Relaxed surfaces of Gd2Si2O7 (P41212)

Miller indices refer to the conventional cell with roughly a = 6.7 Å, c = 12.3 Å. A slab's termination, or an adsorbate's site, needn't be the most stable one. Unless it was free, the lattice is the bulk crystal's, which may come from another functional.

A (101) slab (16 Gd, 56 O and 16 Si atoms), relaxed in r2SCAN:
88
Lattice="6.7287 0 0 0 13.9648 0 0 0 27.3808" pbc="T T F"
O 1.726 0.236 7.921
O 5.725 1.418 7.922
Si 0.32 0.648 8.632
O 0.108 7.461 8.618
Gd 3.897 0.085 8.703
O 1.371 10.503 8.844
Gd 4.715 3.565 8.886
Gd 6.136 9.675 8.896
O 4.024 10.363 8.999
O 6.709 4.064 9.15
O 2.503 4.068 9.289
O 4.644 5.926 9.319
O 6.219 13.378 9.358
Gd 2.345 6.419 9.698
O 0.917 1.699 9.785
Si 5.967 6.752 9.798
Si 2.626 10.127 9.771
Si 1.178 3.307 9.902
O 4.048 1.832 10.124
O 2.466 8.575 10.359
O 5.343 8.096 10.592
O 3.755 13.058 10.593
O 0.355 6.127 10.801
O 6.135 10.438 11.026
O 2.503 10.926 11.269
O 1.185 3.416 11.53
Gd 5.946 12.662 11.527
Si 4.347 2.074 11.703
O 4.546 3.737 11.745
Si 2.755 12.497 11.74
Si 5.727 9.109 11.848
O 2.958 6.073 11.87
O 1.379 13.322 11.954
O 5.609 1.148 12.181
Si 3.952 5.006 12.7
Gd 2.358 8.498 12.692
O 3.228 1.619 12.754
Gd 0.794 5.152 12.823
O 0.127 8.413 12.752
Gd 1.023 1.543 12.887
O 4.489 9.288 12.867
O 3.731 12.583 13.063
O 5.288 5.758 13.239
O 6.286 11.599 13.59
O 2.921 4.424 13.791
O 1.924 10.265 14.142
O 0.366 3.44 14.318
Gd 4.387 0.515 14.495
O 1.123 6.733 14.516
O 6.593 0.439 14.626
O 3.49 7.609 14.629
Gd 4.159 10.872 14.558
Gd 5.722 7.525 14.689
Si 0.588 11.017 14.681
O 2.244 0.911 15.199
O 4.744 2.7 15.427
Si 2.362 6.913 15.533
O 6.323 9.95 15.51
Si 6.12 3.526 15.64
O 1.182 12.286 15.635
Si 0.983 13.949 15.678
Gd 2.582 3.362 15.854
O 4.551 12.606 15.85
O 5.867 5.096 16.112
O 2.771 5.584 16.356
O 3.72 9.895 16.579
O 0.391 2.964 16.787
O 1.979 7.926 16.789
O 5.831 7.448 17.021
O 0.685 0.226 17.257
Si 4.544 12.715 17.478
O 4.283 0.359 17.594
Si 5.99 5.896 17.61
Si 2.604 9.27 17.583
Gd 5.71 9.604 17.683
O 2.857 2.645 18.021
O 1.281 10.097 18.062
O 5.869 11.955 18.092
O 3.347 11.958 18.23
O 0.659 5.658 18.382
O 4.735 5.52 18.537
Gd 2.771 6.348 18.486
Gd 1.352 12.458 18.495
Si 3.686 1.41 18.747
Gd 0.534 1.974 18.678
O 3.474 8.562 18.763
O 2.363 0.64 19.458
O 5.093 1.822 19.458

A (101) slab (24 Gd, 84 O and 24 Si atoms), relaxed in r2SCAN:
132
Lattice="6.7287 0 0 0 13.9648 0 0 0 33.2769" pbc="T T F"
O 1.727 0.308 7.909
O 5.722 1.47 7.918
Si 0.316 0.698 8.626
O 0.109 7.431 8.637
Gd 3.896 0.132 8.677
O 1.331 10.451 8.845
Gd 4.691 3.596 8.901
Gd 6.092 9.641 8.875
O 3.982 10.314 8.964
O 6.686 4.079 9.179
O 4.622 5.933 9.326
O 6.219 13.408 9.321
O 2.479 4.082 9.351
Gd 2.309 6.442 9.703
O 0.896 1.718 9.814
Si 5.955 6.736 9.818
Si 2.598 10.102 9.772
Si 1.146 3.329 9.954
O 4.054 1.846 10.132
O 2.46 8.569 10.407
O 3.754 13.081 10.549
O 5.326 8.09 10.591
O 0.338 6.118 10.829
O 6.059 10.448 11
O 2.494 10.958 11.225
Gd 5.942 12.663 11.471
O 1.128 3.425 11.584
Si 4.338 2.103 11.709
O 4.551 3.762 11.731
Si 2.757 12.513 11.698
Si 5.727 9.109 11.835
O 2.953 6.096 11.871
O 1.382 13.342 11.928
O 5.584 1.155 12.213
Si 3.97 5.04 12.676
O 0.173 8.425 12.681
O 3.208 1.681 12.762
Gd 2.392 8.415 12.775
Gd 1.004 1.511 12.91
Gd 0.793 5.187 12.876
O 4.529 9.23 12.929
O 3.75 12.597 13.008
O 5.298 5.797 13.209
O 6.284 11.625 13.54
O 2.942 4.455 13.766
O 1.985 10.257 14.044
Gd 4.437 0.495 14.423
O 0.344 3.479 14.355
O 1.074 6.809 14.642
Gd 5.68 7.646 14.592
Gd 4.186 10.946 14.576
Si 0.64 11.006 14.575
O 6.63 0.422 14.735
O 3.469 7.451 14.739
O 2.292 0.888 15.164
O 4.77 2.564 15.386
O 6.391 9.928 15.384
O 1.266 12.246 15.48
Gd 2.581 3.277 15.639
Si 6.107 3.425 15.703
Si 2.315 6.875 15.717
Si 1.086 13.871 15.711
O 4.315 12.735 15.956
O 5.539 4.885 16.257
O 2.463 5.419 16.427
O 3.837 9.883 16.504
O 0.473 2.896 16.773
O 5.828 7.36 16.849
O 2.175 7.894 17.02
O 0.951 0.044 17.321
Si 5.68 5.904 17.559
Si 2.743 9.354 17.574
Gd 5.945 9.502 17.637
Si 4.45 12.873 17.566
O 4.631 0.533 17.797
O 3.028 2.851 17.892
O 1.406 10.214 17.891
O 5.657 11.891 18.112
O 0.105 5.329 18.538
O 3.266 12.357 18.542
O 4.439 5.971 18.634
Gd 0.822 1.833 18.701
Si 4.005 1.774 18.702
Gd 2.317 5.133 18.684
O 3.709 9.3 18.922
Gd 1.073 12.284 18.854
O 5.351 2.522 19.233
O 6.307 8.324 19.511
O 2.921 1.155 19.737
O 1.935 6.982 20.067
O 0.386 0.182 20.268
O 1.166 3.549 20.348
Gd 4.158 7.592 20.401
Gd 4.369 11.268 20.367
Gd 5.758 4.364 20.502
O 6.573 11.098 20.515
O 3.539 4.355 20.595
Si 0.606 7.739 20.6
O 2.221 11.624 21.064
O 4.747 13.402 21.349
Si 2.364 3.67 21.442
O 6.319 6.683 21.405
O 1.188 9.016 21.545
Si 6.123 0.265 21.579
Si 0.974 10.675 21.568
O 4.493 9.353 21.693
Gd 2.579 0.116 21.806
O 5.86 1.82 22.052
O 2.697 2.332 22.276
O 3.705 6.661 22.448
O 1.963 4.689 22.686
O 0.391 13.663 22.728
O 5.827 4.209 22.87
O 0.691 10.932 23.144
Si 4.512 9.45 23.324
Si 5.965 2.677 23.505
Si 2.593 6.043 23.46
O 4.261 11.061 23.463
Gd 5.676 6.336 23.574
O 5.845 8.697 23.926
O 1.26 6.846 23.951
O 2.856 13.335 23.956
O 3.323 8.699 24.098
O 0.621 2.464 24.312
O 4.698 2.328 24.432
Gd 2.731 3.138 24.402
Gd 1.328 9.182 24.377
O 3.476 5.348 24.64
Gd 0.532 12.646 24.6
Si 3.681 12.081 24.651
O 2.358 11.308 25.359
O 5.092 12.471 25.368

A (001) slab (8 Gd, 28 O and 8 Si atoms), relaxed in r2SCAN:
44
Lattice="6.7287 0 0 0 6.7287 0 0 0 27.8156" pbc="T T F"
O 6.691 6.46 7.577
Gd 0.109 4.35 8.074
Si 0.375 0.87 8.616
O 6.176 2.218 8.615
O 1.916 1.237 8.783
O 1.692 4.463 9.39
O 5.458 4.735 9.754
O 0.112 0.238 10.24
Si 5.574 6.009 10.745
O 4.454 0.425 10.758
Gd 5.449 2.614 10.847
Gd 2.317 0.856 10.913
O 3.341 3.001 10.902
Si 2.073 4.005 10.887
O 0.94 2.948 11.524
O 2.281 5.353 11.768
O 5.756 5.304 12.206
O 5.288 2.526 13.195
O 2.936 1.247 13.35
O 0.443 0.241 13.584
Gd 0.806 2.427 13.846
Si 6.163 5.715 13.766
Si 3.931 2.351 14.048
Gd 2.559 5.791 13.967
O 2.921 3.605 14.231
O 0.429 4.611 14.463
O 4.806 5.89 14.618
O 4.338 1.938 15.607
O 1.083 1.988 16.045
O 2.425 6.312 16.289
Si 1.291 0.64 16.927
Gd 1.048 4.22 16.899
O 0.025 6.364 16.911
Gd 4.645 5.977 16.966
Si 4.52 2.643 17.068
O 5.64 3.788 17.056
O 3.253 3.601 17.573
O 4.635 1.37 18.059
O 1.673 1.098 18.423
O 1.448 4.6 19.029
Si 2.99 4.234 19.196
O 3.916 5.582 19.198
Gd 3.256 0.985 19.739
O 3.402 3.095 20.236

A (110) slab (24 Gd, 84 O and 24 Si atoms), relaxed in r2SCAN:
132
Lattice="9.5158 0 0 0 12.2369 0 0 0 29.3485" pbc="T T F"
O 9.488 2.58 7.567
O 0.028 9.656 7.567
O 0 0 8.12
O 2.839 1.936 8.158
Gd 1.637 3.692 8.212
Gd 7.879 8.545 8.212
O 6.677 10.301 8.158
Si 8.934 1.463 8.614
Si 0.582 10.774 8.614
O 7.358 1.992 8.734
O 2.157 10.245 8.734
Gd 7.174 4.243 9.022
O 2.837 5.603 9.044
O 6.679 6.634 9.044
Gd 2.342 7.994 9.022
O 9.438 4.585 9.513
O 0.077 7.652 9.513
Si 3.399 1.773 9.657
Si 6.117 10.464 9.657
O 4.94 1.612 9.88
O 4.576 10.625 9.88
O 5.221 4.553 10.078
O 4.295 7.684 10.078
O 9.287 1.57 10.216
O 2.873 3.321 10.217
Si 3.629 4.8 10.241
Si 5.887 7.437 10.241
O 6.642 8.916 10.217
O 0.229 10.667 10.216
O 2.539 0.754 10.599
O 6.977 11.482 10.599
Gd 6.787 1.416 10.928
Gd 2.729 10.821 10.928
Si 9.268 4.592 11.134
Si 0.248 7.645 11.134
O 7.697 4.061 11.215
O 1.819 8.176 11.215
O 0 6.118 11.679
O 3.467 5.355 11.772
O 6.049 6.882 11.772
Gd 0.974 1.455 12.095
O 0.714 3.697 12.057
O 8.802 8.54 12.057
Gd 8.542 10.782 12.095
Gd 5.853 4.635 12.522
Gd 3.663 7.602 12.522
O 5.495 2.435 12.644
O 4.02 9.802 12.644
O 8.154 0.947 12.817
O 1.362 11.289 12.817
O 4.758 0 12.856
O 2.89 2.103 13.305
O 6.625 10.134 13.305
Si 4.435 1.523 13.448
Si 5.081 10.714 13.448
Gd 2.223 4.502 13.62
Gd 7.293 7.735 13.62
O 7.452 5.492 13.945
O 2.064 6.745 13.945
O 4.511 4.66 14.284
O 5.004 7.577 14.284
Si 8.309 1.53 14.359
Si 1.207 10.707 14.359
O 0.407 1.571 14.453
O 9.108 10.666 14.453
O 7.745 3.059 14.674
O 1.77 9.178 14.674
O 0.407 4.548 14.895
O 9.108 7.689 14.895
Si 8.309 4.589 14.99
Si 1.207 7.648 14.99
O 4.511 1.459 15.065
O 5.004 10.778 15.065
O 7.452 0.626 15.403
O 2.064 11.611 15.403
Gd 2.223 1.617 15.728
Gd 7.293 10.62 15.728
Si 4.435 4.596 15.901
Si 5.081 7.641 15.901
O 2.89 4.016 16.043
O 6.625 8.221 16.043
O 8.154 5.171 16.532
O 4.758 6.118 16.492
O 1.362 7.066 16.532
O 5.495 3.684 16.705
O 4.02 8.553 16.705
Gd 5.853 1.483 16.826
Gd 3.663 10.753 16.826
O 0.714 2.421 17.291
Gd 0.974 4.663 17.253
Gd 8.542 7.574 17.253
O 8.802 9.816 17.291
O 3.467 0.764 17.576
O 6.049 11.473 17.576
O 0 0 17.669
O 7.697 2.058 18.134
O 1.819 10.179 18.134
Si 9.268 1.527 18.215
Si 0.248 10.71 18.215
Gd 6.787 4.703 18.421
Gd 2.729 7.534 18.421
O 2.539 5.364 18.749
O 6.977 6.873 18.749
Si 3.629 1.319 19.108
O 2.873 2.798 19.131
O 9.287 4.548 19.133
O 0.229 7.689 19.133
O 6.642 9.439 19.131
Si 5.887 10.918 19.108
O 5.221 1.565 19.271
O 4.295 10.671 19.271
O 4.94 4.506 19.468
O 4.576 7.731 19.468
Si 3.399 4.346 19.692
Si 6.117 7.891 19.692
O 9.438 1.534 19.835
O 0.077 10.703 19.835
O 2.837 0.515 20.305
Gd 7.174 1.876 20.326
Gd 2.342 10.361 20.326
O 6.679 11.722 20.305
O 7.358 4.126 20.615
O 2.157 8.11 20.615
Si 8.934 4.655 20.735
Si 0.582 7.582 20.735
Gd 1.637 2.427 21.137
Gd 7.879 9.81 21.137
O 2.839 4.183 21.19
O 0 6.118 21.229
O 6.677 8.054 21.19
O 9.488 3.538 21.781
O 0.028 8.699 21.781

A (102) slab (24 Gd, 84 O and 24 Si atoms), relaxed in r2SCAN with the first 46 atoms held:
132
Lattice="6.7287 0 0 0 18.1891 0 0 0 28.8569" pbc="T T F"
O 6.394 9.258 12.113
O 3.03 1.798 12.217
Si 4.014 0.515 12.592
O 5.797 6.367 12.631
Gd 0.813 0.564 12.678
Gd 4.393 13.912 12.676
Si 5.678 4.766 12.861
O 2.121 6.882 13.001
O 1.243 11.429 13.001
O 6.587 13.679 12.966
O 3.809 8.907 13.17
O 5.354 1.038 13.343
O 2.919 17.792 13.361
O 4.296 11.749 13.548
O 2.252 14.021 13.507
O 0.142 3.926 13.565
O 0.334 16.706 13.61
Si 1.051 12.899 13.736
Gd 2.336 3.615 13.77
O 4.476 4.432 13.957
Si 2.715 8.055 14.005
Gd 5.916 8.136 14.062
O 4.739 15.513 14.26
O 1.375 8.753 14.597
Gd 2.551 16.13 14.795
O 1.112 1.646 14.9
Si 6.079 16.212 14.852
Gd 5.7 2.462 15.087
Si 4.415 11.368 15.121
O 3.699 7.56 15.247
O 3.506 2.151 15.292
O 5.617 10.245 15.35
O 0.932 12.518 15.308
O 1.99 5.04 15.514
O 6.284 6.475 15.496
O 0.445 15.359 15.687
O 3.222 10.588 15.89
O 4.608 12.838 15.855
O 5.485 17.385 15.855
Si 2.314 1.312 15.995
Gd 4.177 5.513 16.179
Gd 1.029 10.354 16.181
O 2.432 17.899 16.226
Si 0.65 5.563 16.265
O 6.394 4.279 16.64
O 3.03 15.009 16.744
O 2.636 7.222 8.114
O 5.915 11.836 8.261
Gd 0.742 5.722 8.461
Gd 4.51 0.368 8.632
O 6.592 0.467 8.573
O 5.229 6.379 8.708
O 2.454 11.627 8.67
O 0.832 16.187 8.741
O 2.864 4.793 8.821
Gd 2.387 9.567 8.824
O 3.896 13.877 8.771
Gd 6.037 14.211 8.777
Si 3.622 6.221 8.939
O 0.183 9.282 8.994
O 2.323 0.576 9.121
O 4.456 16.482 9.071
O 0.243 3.787 9.193
Si 5.961 10.608 9.234
Si 0.993 17.716 9.257
Si 2.777 12.996 9.51
O 4.666 2.383 9.694
O 4.586 9.706 9.674
O 1.326 13.693 9.887
Gd 2.398 2.788 10.145
Si 6.001 3.063 10.323
O 0.965 6.587 10.497
O 3.516 6.74 10.582
Gd 5.718 7.67 10.659
O 6.381 11.289 10.75
Si 4.42 16.281 10.657
O 5.607 15.172 10.925
O 0.901 17.499 10.906
O 1.991 9.882 11.036
O 3.462 12.595 10.985
O 0.369 2.161 11.102
O 4.559 17.862 11.239
O 5.397 4.193 11.355
Si 2.211 6.197 11.512
Gd 1.059 15.265 11.519
O 3.235 15.608 11.494
O 2.312 4.608 11.678
Gd 4.016 10.61 11.737
Si 0.687 10.506 11.758
Gd 0.651 13.657 17.12
Si 4.052 13.761 17.099
O 5.676 1.469 17.178
Gd 4.424 9.002 17.337
Si 5.575 18.069 17.345
O 6.6 8.659 17.363
O 2.033 1.884 17.502
O 1.195 6.405 17.618
O 3.734 3.916 17.754
O 5.355 14.384 17.821
O 2.243 9.094 17.931
O 0.098 11.672 17.872
O 4.266 6.768 17.951
O 3.016 12.977 18.107
Si 1.056 7.985 18.2
Gd 2.354 16.596 18.198
O 0.152 17.526 18.275
O 4.329 17.679 18.36
Si 2.637 3.014 18.534
Gd 5.762 3.29 18.712
O 4.691 10.573 18.97
O 1.301 3.695 19.163
O 1.221 14.561 19.183
Si 6.142 11.27 19.347
Si 4.357 6.55 19.6
Si 2.597 13.658 19.623
O 3.608 2.291 19.663
O 5.687 5.501 19.736
O 1.092 7.784 19.786
O 3.548 14.984 19.863
Si 0.258 18.045 19.918
O 6.228 1.284 20.036
Gd 5.751 14.699 20.033
O 4.195 8.079 20.117
Gd 2.672 10.055 20.08
O 0.532 10.389 20.086
O 1.865 17.887 20.148
Gd 1.146 5.71 20.226
O 5.819 12.639 20.187
O 3.228 5.609 20.283
Gd 4.107 0.355 20.396
O 2.551 12.43 20.596
O 6 17.044 20.743

A (210) slab (32 Gd, 112 O and 32 Si atoms), relaxed in r2SCAN with the first 78 atoms held:
176
Lattice="12.2369 0 0 0 15.0458 0 0 0 28.7355" pbc="T T F"
Gd 4.688 11.719 11.915
O 5.177 14.249 12.018
O 8.236 0.845 12.067
Si 10.71 6.472 12.214
O 2.439 11.98 12.171
O 9.178 5.855 12.307
Si 7.65 2.36 12.41
O 1.571 7.197 12.529
Gd 7.747 9.975 12.546
O 10.119 10.73 12.503
Si 4.586 2.898 12.589
O 9.798 13.4 12.644
Gd 7.549 13.762 12.596
O 0 12.593 12.7
Si 7.646 6.293 12.752
O 10.666 7.984 12.791
O 5.499 9.719 12.807
O 11.617 5.326 12.92
O 4.547 7.061 12.935
O 6.118 2.453 13.027
Si 1.527 8.753 12.974
Gd 1.43 1.284 13.13
O 3.679 1.646 13.082
Si 10.705 12.148 13.138
O 4.001 4.315 13.224
Gd 1.629 5.07 13.181
O 7.69 7.849 13.198
Si 1.532 12.686 13.317
O 3.059 9.191 13.419
Si 4.591 8.574 13.512
O 8.558 3.066 13.555
O 11.296 0.796 13.708
O 2.118 14.201 13.66
Gd 10.807 3.327 13.811
O 7.606 11.965 13.906
O 4.631 12.371 14.042
Gd 4.489 14.779 14.147
O 7.06 5.658 14.17
O 0.62 9.246 14.226
O 6.738 14.827 14.509
O 0.941 3.37 14.566
Gd 10.608 9.295 14.589
O 10.749 11.702 14.694
O 1.488 12.109 14.829
Gd 4.688 5.701 14.924
O 5.177 8.231 15.027
O 8.236 9.873 15.076
Si 10.71 0.454 15.223
O 2.439 5.962 15.18
O 9.178 14.882 15.316
Si 7.65 11.387 15.419
O 1.571 1.179 15.538
O 10.119 4.712 15.512
Gd 7.747 3.957 15.555
Gd 7.549 7.744 15.605
Si 4.586 11.925 15.598
O 0 6.574 15.709
O 9.798 7.381 15.654
Si 7.646 0.274 15.761
O 10.666 1.966 15.8
O 5.499 3.701 15.816
O 4.547 1.043 15.944
O 11.617 14.354 15.929
Si 1.527 2.735 15.984
O 6.118 11.481 16.036
Si 10.705 6.13 16.147
Gd 1.43 10.311 16.139
O 3.679 10.674 16.091
O 7.69 1.831 16.207
O 4.001 13.343 16.233
Gd 1.629 14.098 16.19
Si 1.532 6.667 16.326
O 3.059 3.172 16.428
Si 4.591 2.556 16.522
O 8.558 12.093 16.564
O 2.118 8.182 16.669
O 11.296 9.824 16.717
Gd 10.807 12.354 16.82
O 10.603 12.249 7.469
O 4.246 9.109 8.006
Gd 5.505 11.026 8.386
O 7.2 12.369 8.491
O 6.989 9.44 8.553
O 1.982 0.966 8.74
Si 10.749 11.755 8.904
O 9.551 3.391 8.969
O 7.946 6.764 9.033
Gd 3.825 2.018 9.196
O 2.56 3.693 9.19
O 11.672 10.357 9.295
O 1.909 13.323 9.383
O 12.198 3.382 9.536
Si 7.283 8.167 9.473
Si 4.35 8.658 9.521
O 5.837 0.459 9.644
Gd 8.112 1.071 9.765
O 9.347 11.342 9.775
Si 8.043 12.369 9.823
Si 1.921 14.85 9.839
O 10.43 1.206 9.883
O 4.784 12.891 9.87
Si 10.72 2.827 9.969
O 3.28 7.523 10.037
O 5.71 7.769 10.02
O 11.483 12.753 10.043
Gd 8.636 4.981 10.138
Si 1.364 3.778 10.26
Gd 1.113 7.353 10.335
O 4.342 10.117 10.296
Gd 1.136 11.582 10.317
O 8.51 13.9 10.276
Si 4.9 14.401 10.408
O 3.448 0.13 10.493
O 11.048 6.807 10.633
O 8.266 8.749 10.699
Gd 10.424 9.254 10.749
O 1.562 5.326 10.808
O 7.604 2.987 10.899
O 4.58 3.277 11.002
O 0.911 0.091 11.117
Gd 4.605 5.846 11.093
O 7.16 11.845 11.174
Gd 10.978 14.577 11.175
O 10.428 3.346 11.471
O 6.79 5.71 11.522
O 0.961 9.383 11.533
O 1.461 3.037 11.726
O 7.579 5.99 17.01
O 0.671 3.318 17.213
O 7.08 14.69 17.203
O 4.31 5.682 17.264
Gd 10.724 3.182 17.642
O 7.03 8.937 17.618
Gd 4.859 9.496 17.561
O 1.042 12.228 17.562
O 10.698 5.751 17.734
O 1.486 6.04 17.836
O 7.681 3.702 17.927
O 2.147 0.278 18.037
Gd 4.306 14.819 17.987
O 4.929 2.221 18.102
O 9.567 8.897 18.243
Si 11.019 9.672 18.328
Gd 7.231 1.675 18.4
Gd 7.255 12.491 18.419
O 10.46 13.956 18.439
Si 7.483 5.25 18.476
O 2.391 10.173 18.46
Gd 2.517 4.046 18.598
O 11.828 1.258 18.716
O 9.398 1.504 18.698
O 5.364 11.32 18.693
Si 4.602 6.2 18.767
O 4.311 7.821 18.853
Si 8.039 9.224 18.897
O 10.903 11.182 18.866
Si 1.924 11.704 18.913
Gd 1.993 7.957 18.971
O 3.228 12.732 18.96
O 11.956 8.569 19.092
Si 10.468 0.37 19.214
O 6.079 5.646 19.2
Si 1.164 0.86 19.263
O 8.027 10.75 19.353
O 5.554 13.716 19.44
O 8.678 5.334 19.545
Gd 9.944 7.01 19.54
O 1.828 2.263 19.703
O 3.432 5.636 19.766
Si 4.631 12.318 19.831
O 8.101 8.061 19.996
O 1.082 11.705 20.245
O 0.87 14.634 20.183
Gd 11.624 13.047 20.349
O 10.364 14.964 20.73
O 4.485 11.824 21.266
